Relaxed structures from a DFT study of CH3CHCH3 adsorbed on Si-terminated C49-TiSi2(021) (axes a < c < b)

They can include metastable forms and reference structures, such as a clean host or a free molecule. Learned potentials proposed many of the starting structures, and made any amorphous part.

A slab (C3H7Si60Ti30), relaxed in rev-vdW-DF2 with the first 50 atoms held:
100
Lattice="11.7086 0 0 -1.6479 11.592 0 0 0 25" pbc="T T F"
Si 1.822 2.099 6
Si 10.859 4.418 6
Si 8.188 6.736 6
Si 5.517 9.055 6
Si 2.845 11.373 6
Si 8.806 2.053 6.371
Si 6.135 4.371 6.371
Si 3.464 6.689 6.371
Si 0.793 9.008 6.371
Si 9.83 11.326 6.371
Ti 7.108 0.096 7.026
Ti 4.437 2.414 7.026
Ti 1.766 4.732 7.026
Ti -0.906 7.051 7.026
Ti 8.132 9.369 7.026
Ti 11.299 2.226 7.299
Ti 8.627 4.544 7.299
Ti 5.956 6.863 7.299
Ti 3.285 9.181 7.299
Ti 0.614 11.499 7.299
Si 9.6 0.269 7.954
Si 6.929 2.587 7.954
Si 4.258 4.906 7.954
Si 1.586 7.224 7.954
Si -1.085 9.543 7.954
Si 4.876 0.222 8.325
Si 2.205 2.541 8.325
Si -0.466 4.859 8.325
Si 8.571 7.177 8.325
Si 5.9 9.496 8.325
Si 0.732 0.844 9.162
Si 9.77 3.162 9.162
Si 7.098 5.481 9.162
Si 4.427 7.799 9.162
Si 1.756 10.117 9.162
Si 7.717 0.797 9.533
Si 5.045 3.115 9.533
Si 2.374 5.434 9.533
Si -0.297 7.752 9.533
Si 8.74 10.07 9.533
Ti 3.347 1.158 10.188
Ti 0.676 3.477 10.188
Ti 9.713 5.795 10.188
Ti 7.042 8.114 10.188
Ti 4.371 10.432 10.188
Ti 10.209 0.97 10.46
Ti 7.538 3.289 10.46
Ti 4.866 5.607 10.46
Ti 2.195 7.926 10.46
Ti -0.476 10.244 10.46
Si 5.843 1.339 11.13
Si 3.169 3.658 11.127
Si 0.505 5.97 11.127
Si 9.54 8.292 11.13
Si 6.873 10.617 11.143
Si 1.141 1.322 11.511
Si 10.185 3.635 11.511
Si 7.511 5.951 11.508
Si 4.813 8.244 11.488
Si 2.164 10.592 11.508
Si 8.709 1.941 12.324
Si 6.039 4.256 12.321
Si 3.362 6.572 12.334
Si 0.692 8.896 12.321
Si 9.733 11.214 12.324
Si 3.907 1.842 12.779
Si 1.251 4.14 12.801
Si 10.312 6.446 12.779
Si 7.63 8.777 12.845
Si 4.944 11.109 12.845
Ti 11.249 2.168 13.339
Ti 8.58 4.483 13.327
Ti 5.911 6.79 13.327
Ti 3.219 9.126 13.327
Ti 0.56 11.444 13.327
Ti 6.445 2.049 13.604
Ti 3.782 4.367 13.609
Ti 1.12 6.678 13.609
Ti 10.159 8.988 13.604
Ti 7.495 11.334 13.622
Si 4.723 0.155 14.321
Si 8.526 7.016 14.32
Si 5.73 9.301 14.304
Si 2.117 2.449 14.364
Si -0.545 4.759 14.364
Si 8.874 2.166 14.637
Si 6.208 4.466 14.637
Si 0.876 9.094 14.637
Si 9.933 11.409 14.637
Si 3.552 6.791 14.653
H 7.142 10.91 15.73
C 6.406 10.078 15.963
H 8.074 8.678 16.3
H 4.806 11.556 16.291
C 7.187 9.072 16.815
C 5.308 10.729 16.81
H 6.548 8.218 17.093
H 4.542 9.989 17.091
H 7.525 9.561 17.744
H 5.749 11.13 17.738

A slab (C3H7Si60Ti30), relaxed in rev-vdW-DF2 with the first 50 atoms held:
100
Lattice="11.7086 0 0 -1.6479 11.592 0 0 0 25" pbc="T T F"
Si 1.822 2.099 6
Si 10.859 4.418 6
Si 8.188 6.736 6
Si 5.517 9.055 6
Si 2.845 11.373 6
Si 8.806 2.053 6.371
Si 6.135 4.371 6.371
Si 3.464 6.689 6.371
Si 0.793 9.008 6.371
Si 9.83 11.326 6.371
Ti 7.108 0.096 7.026
Ti 4.437 2.414 7.026
Ti 1.766 4.732 7.026
Ti -0.906 7.051 7.026
Ti 8.132 9.369 7.026
Ti 11.299 2.226 7.299
Ti 8.627 4.544 7.299
Ti 5.956 6.863 7.299
Ti 3.285 9.181 7.299
Ti 0.614 11.499 7.299
Si 9.6 0.269 7.954
Si 6.929 2.587 7.954
Si 4.258 4.906 7.954
Si 1.586 7.224 7.954
Si -1.085 9.543 7.954
Si 4.876 0.222 8.325
Si 2.205 2.541 8.325
Si -0.466 4.859 8.325
Si 8.571 7.177 8.325
Si 5.9 9.496 8.325
Si 0.732 0.844 9.162
Si 9.77 3.162 9.162
Si 7.098 5.481 9.162
Si 4.427 7.799 9.162
Si 1.756 10.117 9.162
Si 7.717 0.797 9.533
Si 5.045 3.115 9.533
Si 2.374 5.434 9.533
Si -0.297 7.752 9.533
Si 8.74 10.07 9.533
Ti 3.347 1.158 10.188
Ti 0.676 3.477 10.188
Ti 9.713 5.795 10.188
Ti 7.042 8.114 10.188
Ti 4.371 10.432 10.188
Ti 10.209 0.97 10.46
Ti 7.538 3.289 10.46
Ti 4.866 5.607 10.46
Ti 2.195 7.926 10.46
Ti -0.476 10.244 10.46
Si 5.85 1.344 11.143
Si 3.172 3.657 11.13
Si 0.497 5.977 11.127
Si 9.542 8.289 11.127
Si 6.869 10.61 11.13
Si 1.14 1.319 11.508
Si 10.179 3.64 11.511
Si 7.514 5.953 11.511
Si 4.84 8.27 11.508
Si 2.142 10.562 11.488
Si 8.71 1.94 12.324
Si 6.038 4.259 12.324
Si 3.367 6.574 12.321
Si 0.691 8.891 12.334
Si 9.73 11.214 12.321
Si 3.921 1.834 12.846
Si 1.235 4.161 12.779
Si 10.289 6.458 12.801
Si 7.64 8.764 12.779
Si 4.959 11.095 12.846
Ti 11.245 2.17 13.327
Ti 8.577 4.487 13.339
Ti 5.908 6.801 13.327
Ti 3.24 9.107 13.326
Ti 0.547 11.444 13.326
Ti 6.472 2.06 13.622
Ti 3.773 4.367 13.604
Ti 1.111 6.685 13.609
Ti 10.157 8.996 13.609
Ti 7.487 11.306 13.604
Si 4.705 0.026 14.305
Si 2.051 2.474 14.32
Si 5.855 9.334 14.321
Si -0.554 4.767 14.364
Si 8.492 7.077 14.364
Si 8.91 2.135 14.637
Si 6.203 4.484 14.637
Si 3.537 6.784 14.637
Si 9.913 11.412 14.637
Si 0.882 9.11 14.653
H 6.109 1.639 15.732
C 5.379 0.801 15.965
H 3.768 2.269 16.296
H 5.404 10.998 16.299
C 4.277 1.444 16.814
C 4.518 11.39 16.815
H 3.516 0.699 17.093
H 3.883 10.535 17.096
H 6.506 0.289 17.743
H 4.715 1.847 17.742

A slab (C3H7Si60Ti30), relaxed in rev-vdW-DF2 with the first 50 atoms held:
100
Lattice="11.7086 0 0 -1.6479 11.592 0 0 0 25" pbc="T T F"
Si 1.822 2.099 6
Si 10.859 4.418 6
Si 8.188 6.736 6
Si 5.517 9.055 6
Si 2.845 11.373 6
Si 8.806 2.053 6.371
Si 6.135 4.371 6.371
Si 3.464 6.689 6.371
Si 0.793 9.008 6.371
Si 9.83 11.326 6.371
Ti 7.108 0.096 7.026
Ti 4.437 2.414 7.026
Ti 1.766 4.732 7.026
Ti -0.906 7.051 7.026
Ti 8.132 9.369 7.026
Ti 11.299 2.226 7.299
Ti 8.627 4.544 7.299
Ti 5.956 6.863 7.299
Ti 3.285 9.181 7.299
Ti 0.614 11.499 7.299
Si 9.6 0.269 7.954
Si 6.929 2.587 7.954
Si 4.258 4.906 7.954
Si 1.586 7.224 7.954
Si -1.085 9.543 7.954
Si 4.876 0.222 8.325
Si 2.205 2.541 8.325
Si -0.466 4.859 8.325
Si 8.571 7.177 8.325
Si 5.9 9.496 8.325
Si 0.732 0.844 9.162
Si 9.77 3.162 9.162
Si 7.098 5.481 9.162
Si 4.427 7.799 9.162
Si 1.756 10.117 9.162
Si 7.717 0.797 9.533
Si 5.045 3.115 9.533
Si 2.374 5.434 9.533
Si -0.297 7.752 9.533
Si 8.74 10.07 9.533
Ti 3.347 1.158 10.188
Ti 0.676 3.477 10.188
Ti 9.713 5.795 10.188
Ti 7.042 8.114 10.188
Ti 4.371 10.432 10.188
Ti 10.209 0.97 10.46
Ti 7.538 3.289 10.46
Ti 4.866 5.607 10.46
Ti 2.195 7.926 10.46
Ti -0.476 10.244 10.46
Si 5.845 1.335 11.132
Si 3.172 3.656 11.131
Si 0.5 5.977 11.138
Si 6.872 10.609 11.14
Si 9.541 8.296 11.158
Si 1.151 1.322 11.507
Si 10.184 3.634 11.501
Si 7.484 5.928 11.485
Si 4.835 8.274 11.505
Si 2.171 10.596 11.511
Si 8.711 1.93 12.316
Si 6.027 4.247 12.317
Si 3.356 6.579 12.321
Si 0.699 8.898 12.318
Si 9.736 11.223 12.313
Si 3.928 1.827 12.801
Si 1.26 4.141 12.803
Si 4.947 11.1 12.811
Si 10.285 6.461 12.88
Si 7.625 8.776 12.896
Ti 11.25 2.18 13.315
Ti 8.574 4.451 13.292
Ti 5.878 6.802 13.306
Ti 3.24 9.125 13.327
Ti 0.573 11.452 13.332
Ti 6.46 2.048 13.611
Ti 3.791 4.366 13.61
Ti 1.111 6.683 13.621
Ti 10.184 9.047 13.604
Ti 7.487 11.319 13.616
Si 8.364 6.915 14.326
Si 4.789 0.138 14.363
Si 2.132 2.441 14.362
Si -0.528 4.716 14.361
Si 5.781 9.409 14.375
Si 8.887 2.151 14.629
Si 6.234 4.483 14.623
Si 3.548 6.782 14.634
Si 0.909 9.11 14.626
Si 9.918 11.479 14.616
H 10.09 8.862 16.014
C 8.783 7.096 16.215
H 9.655 6.424 16.323
H 8.395 9.238 16.458
C 9.209 8.511 16.595
H 7.398 5.551 16.936
H 6.746 7.207 17.005
C 7.66 6.603 17.127
H 9.535 8.553 17.65
H 7.976 6.679 18.182

A slab (C3H7Si60Ti30), relaxed in rev-vdW-DF2 with the first 50 atoms held:
100
Lattice="11.7086 0 0 -1.6479 11.592 0 0 0 25" pbc="T T F"
Si 1.822 2.099 6
Si 10.859 4.418 6
Si 8.188 6.736 6
Si 5.517 9.055 6
Si 2.845 11.373 6
Si 8.806 2.053 6.371
Si 6.135 4.371 6.371
Si 3.464 6.689 6.371
Si 0.793 9.008 6.371
Si 9.83 11.326 6.371
Ti 7.108 0.096 7.026
Ti 4.437 2.414 7.026
Ti 1.766 4.732 7.026
Ti -0.906 7.051 7.026
Ti 8.132 9.369 7.026
Ti 11.299 2.226 7.299
Ti 8.627 4.544 7.299
Ti 5.956 6.863 7.299
Ti 3.285 9.181 7.299
Ti 0.614 11.499 7.299
Si 9.6 0.269 7.954
Si 6.929 2.587 7.954
Si 4.258 4.906 7.954
Si 1.586 7.224 7.954
Si -1.085 9.543 7.954
Si 4.876 0.222 8.325
Si 2.205 2.541 8.325
Si -0.466 4.859 8.325
Si 8.571 7.177 8.325
Si 5.9 9.496 8.325
Si 0.732 0.844 9.162
Si 9.77 3.162 9.162
Si 7.098 5.481 9.162
Si 4.427 7.799 9.162
Si 1.756 10.117 9.162
Si 7.717 0.797 9.533
Si 5.045 3.115 9.533
Si 2.374 5.434 9.533
Si -0.297 7.752 9.533
Si 8.74 10.07 9.533
Ti 3.347 1.158 10.188
Ti 0.676 3.477 10.188
Ti 9.713 5.795 10.188
Ti 7.042 8.114 10.188
Ti 4.371 10.432 10.188
Ti 10.209 0.97 10.46
Ti 7.538 3.289 10.46
Ti 4.866 5.607 10.46
Ti 2.195 7.926 10.46
Ti -0.476 10.244 10.46
Si 5.843 1.339 11.13
Si 3.169 3.658 11.127
Si 0.505 5.97 11.127
Si 9.54 8.292 11.13
Si 6.873 10.617 11.143
Si 1.141 1.322 11.511
Si 10.185 3.635 11.511
Si 7.511 5.951 11.508
Si 4.813 8.244 11.488
Si 2.164 10.592 11.508
Si 8.709 1.941 12.324
Si 6.038 4.256 12.321
Si 3.362 6.572 12.334
Si 0.693 8.896 12.321
Si 9.733 11.214 12.324
Si 3.907 1.843 12.779
Si 1.251 4.14 12.801
Si 10.312 6.446 12.779
Si 7.63 8.776 12.845
Si 4.944 11.109 12.845
Ti 11.249 2.168 13.339
Ti 8.58 4.483 13.327
Ti 5.911 6.789 13.327
Ti 3.219 9.126 13.327
Ti 0.56 11.444 13.327
Ti 6.445 2.049 13.604
Ti 3.782 4.367 13.609
Ti 1.12 6.677 13.609
Ti 10.159 8.988 13.604
Ti 7.495 11.334 13.622
Si 4.723 0.156 14.321
Si 8.527 7.016 14.321
Si 5.729 9.301 14.304
Si 2.117 2.449 14.364
Si -0.545 4.759 14.364
Si 8.874 2.166 14.637
Si 6.208 4.466 14.637
Si 0.877 9.093 14.637
Si 9.934 11.409 14.637
Si 3.552 6.791 14.653
H 7.141 10.908 15.732
C 6.405 10.076 15.964
H 8.071 8.674 16.3
H 4.805 11.555 16.292
C 7.185 9.069 16.816
C 5.306 10.726 16.81
H 6.545 8.215 17.092
H 4.537 9.986 17.087
H 7.523 9.557 17.745
H 5.744 11.125 17.741

A slab (C3H7Si60Ti30), relaxed in rev-vdW-DF2 with the first 50 atoms held:
100
Lattice="11.7086 0 0 -1.6479 11.592 0 0 0 25" pbc="T T F"
Si 1.822 2.099 6
Si 10.859 4.418 6
Si 8.188 6.736 6
Si 5.517 9.055 6
Si 2.845 11.373 6
Si 8.806 2.053 6.371
Si 6.135 4.371 6.371
Si 3.464 6.689 6.371
Si 0.793 9.008 6.371
Si 9.83 11.326 6.371
Ti 7.108 0.096 7.026
Ti 4.437 2.414 7.026
Ti 1.766 4.732 7.026
Ti -0.906 7.051 7.026
Ti 8.132 9.369 7.026
Ti 11.299 2.226 7.299
Ti 8.627 4.544 7.299
Ti 5.956 6.863 7.299
Ti 3.285 9.181 7.299
Ti 0.614 11.499 7.299
Si 9.6 0.269 7.954
Si 6.929 2.587 7.954
Si 4.258 4.906 7.954
Si 1.586 7.224 7.954
Si -1.085 9.543 7.954
Si 4.876 0.222 8.325
Si 2.205 2.541 8.325
Si -0.466 4.859 8.325
Si 8.571 7.177 8.325
Si 5.9 9.496 8.325
Si 0.732 0.844 9.162
Si 9.77 3.162 9.162
Si 7.098 5.481 9.162
Si 4.427 7.799 9.162
Si 1.756 10.117 9.162
Si 7.717 0.797 9.533
Si 5.045 3.115 9.533
Si 2.374 5.434 9.533
Si -0.297 7.752 9.533
Si 8.74 10.07 9.533
Ti 3.347 1.158 10.188
Ti 0.676 3.477 10.188
Ti 9.713 5.795 10.188
Ti 7.042 8.114 10.188
Ti 4.371 10.432 10.188
Ti 10.209 0.97 10.46
Ti 7.538 3.289 10.46
Ti 4.866 5.607 10.46
Ti 2.195 7.926 10.46
Ti -0.476 10.244 10.46
Si 3.176 3.655 11.139
Si 0.502 5.974 11.131
Si 9.537 8.293 11.132
Si 6.865 10.615 11.14
Si 5.847 1.341 11.158
Si 1.142 1.321 11.501
Si 10.185 3.644 11.507
Si 7.514 5.959 11.51
Si 4.84 8.269 11.505
Si 2.144 10.563 11.485
Si 8.718 1.945 12.313
Si 6.04 4.263 12.318
Si 3.37 6.567 12.321
Si 0.685 8.883 12.317
Si 9.722 11.215 12.316
Si 1.251 4.149 12.803
Si 10.293 6.464 12.801
Si 7.622 8.778 12.811
Si 3.926 1.818 12.88
Si 4.944 11.103 12.896
Ti 11.26 2.171 13.315
Ti 8.587 4.497 13.332
Ti 5.907 6.811 13.327
Ti 3.236 9.095 13.306
Ti 0.528 11.433 13.292
Ti 6.5 2.083 13.605
Ti 3.789 4.359 13.621
Ti 1.118 6.686 13.61
Ti 10.156 9.002 13.611
Ti 7.481 11.324 13.616
Si 2.998 11.571 14.325
Si 2.073 2.459 14.361
Si -0.554 4.773 14.362
Si 8.5 7.079 14.363
Si 5.831 9.366 14.375
Si 8.947 2.162 14.615
Si 6.221 4.501 14.626
Si 3.544 6.785 14.634
Si 0.89 9.121 14.623
Si 9.916 11.42 14.629
H 6.324 1.968 16.006
C 4.769 0.418 16.214
H 3.975 1.182 16.325
H 6.944 0.347 16.452
C 6.107 1.047 16.589
H 1.8 10.412 16.938
H 3.534 10.011 16.999
C 2.803 10.826 17.126
H 6.105 1.378 17.643
H 2.835 11.148 18.181
